Relaxed surfaces of Na7Li (Fm-3m)

Miller indices refer to the conventional cell with roughly a = 10.4 Å. A slab's termination, or an adsorbate's site, needn't be the most stable one. Unless it was free, the lattice is the bulk crystal's, which may come from another functional.

A (111) slab (3 Li and 21 Na atoms), relaxed in r2SCAN with the first 8 atoms held:
24
Lattice="7.3869 0 0 -3.6934 6.3972 0 0 0 29.8984" pbc="T T F"
Li 0 0 13.441
Na 3.693 0 13.441
Na -1.847 3.199 13.441
Na 1.847 3.199 13.441
Na 0 2.132 16.457
Na 3.693 2.132 16.457
Na -1.847 5.331 16.457
Na 1.847 5.331 16.457
Na 0 2.123 7.456
Na -1.855 5.336 7.456
Na 1.855 5.336 7.456
Li 3.693 2.132 7.839
Na 0 4.265 10.411
Na 1.823 1.052 10.504
Na 5.564 1.052 10.504
Na 3.693 4.293 10.504
Na 1.835 1.06 19.43
Na 5.551 1.06 19.43
Li 0 4.265 19.39
Na 3.693 4.278 19.43
Na -1.822 3.213 22.31
Na 1.822 3.213 22.31
Na 0 6.369 22.31
Na 0 0 22.488

A (111) slab (3 Li and 21 Na atoms), relaxed in r2SCAN with the first 12 atoms held:
24
Lattice="7.3869 0 0 -3.6934 6.3972 0 0 0 32.9141" pbc="T T F"
Na 1.847 1.066 13.441
Na 5.54 1.066 13.441
Na 0 4.265 13.441
Na 3.693 4.265 13.441
Li 0 0 16.457
Na 3.693 0 16.457
Na -1.847 3.199 16.457
Na 1.847 3.199 16.457
Na 0 2.132 19.473
Na 3.693 2.132 19.473
Na -1.847 5.331 19.473
Na 1.847 5.331 19.473
Na 1.899 2.173 7.85
Na 5.488 2.173 7.85
Na -1.849 5.351 10.158
Na 1.849 5.351 10.158
Na 0 2.149 10.701
Li 3.693 2.154 10.706
Na 1.848 1.057 22.348
Na 5.539 1.057 22.348
Li 0 4.242 22.261
Na 3.693 4.26 23.212
Na 0 2.319 25.093
Na 0 6.137 25.077

A (100) slab (3 Li and 21 Na atoms), relaxed in r2SCAN with the first 8 atoms held:
24
Lattice="7.3869 0 0 0 7.3869 0 0 0 27.8783" pbc="T T F"
Na 1.847 1.847 12.633
Na 5.54 1.847 12.633
Na 1.847 5.54 12.633
Na 5.54 5.54 12.633
Li 0 0 15.245
Na 3.693 0 15.245
Na 0 3.693 15.245
Na 3.693 3.693 15.245
Na 1.881 1.881 7.443
Na 5.506 1.881 7.443
Na 1.881 5.506 7.443
Na 5.506 5.506 7.443
Na 0 0 9.999
Na 3.693 0 10.026
Na 0 3.693 10.026
Li 3.693 3.693 9.985
Na 1.822 1.822 17.86
Na 5.565 1.822 17.86
Na 1.822 5.565 17.86
Na 5.565 5.565 17.86
Li 3.693 3.693 20.101
Na 0 0 20.554
Na 3.693 0 20.57
Na 0 3.693 20.57

A (311) slab (4 Li and 28 Na atoms), relaxed in r2SCAN with the first 12 atoms held:
32
Lattice="7.3869 0 0 -3.6934 12.2498 0 0 0 27.4191" pbc="T T F"
Na 1.847 2.784 12.135
Na 5.54 2.784 12.135
Li 0 8.909 12.135
Na 3.693 8.909 12.135
Na 0 0 13.71
Na 3.693 0 13.71
Na -1.847 6.125 13.71
Na 1.847 6.125 13.71
Na 0 3.341 15.284
Li 3.693 3.341 15.284
Na -1.847 9.466 15.284
Na 1.847 9.466 15.284
Na 1.806 5.048 7.5
Na 5.581 5.048 7.5
Na 3.693 2.223 8.928
Na -1.819 8.403 9.014
Na 1.819 8.403 9.014
Li 0 2.458 9.256
Na 3.693 5.565 10.543
Na -1.853 11.706 10.523
Na 1.853 11.706 10.523
Na 0 5.67 10.612
Na 1.875 0.527 16.848
Na 5.511 0.527 16.848
Na 0 6.657 16.915
Na 3.693 6.669 16.937
Li 3.693 10.076 18.083
Na 1.864 3.747 18.412
Na 5.523 3.747 18.412
Na 0 9.93 18.54
Na 0 0.662 19.956
Na 3.693 0.932 20.035

A (110) slab (3 Li and 21 Na atoms), relaxed in r2SCAN with the first 8 atoms held:
24
Lattice="7.3869 0 0 0 10.4466 0 0 0 24.0536" pbc="T T F"
Na 1.847 2.612 11.103
Na 5.54 2.612 11.103
Na 1.847 7.835 11.103
Na 5.54 7.835 11.103
Na 0 0 12.95
Li 3.693 0 12.95
Na 0 5.223 12.95
Na 3.693 5.223 12.95
Na 1.801 3.065 7.475
Na 5.586 3.065 7.475
Na 1.801 7.382 7.475
Na 5.586 7.382 7.475
Na 0 0 9.048
Na 3.693 0 9.148
Li 0 5.223 9.517
Na 3.693 5.223 9.492
Na 1.851 2.59 14.782
Na 5.536 2.59 14.782
Na 1.851 7.857 14.782
Na 5.536 7.857 14.782
Li 0 5.223 16.232
Na 3.693 0 16.517
Na 0 0 16.693
Na 3.693 5.223 16.652
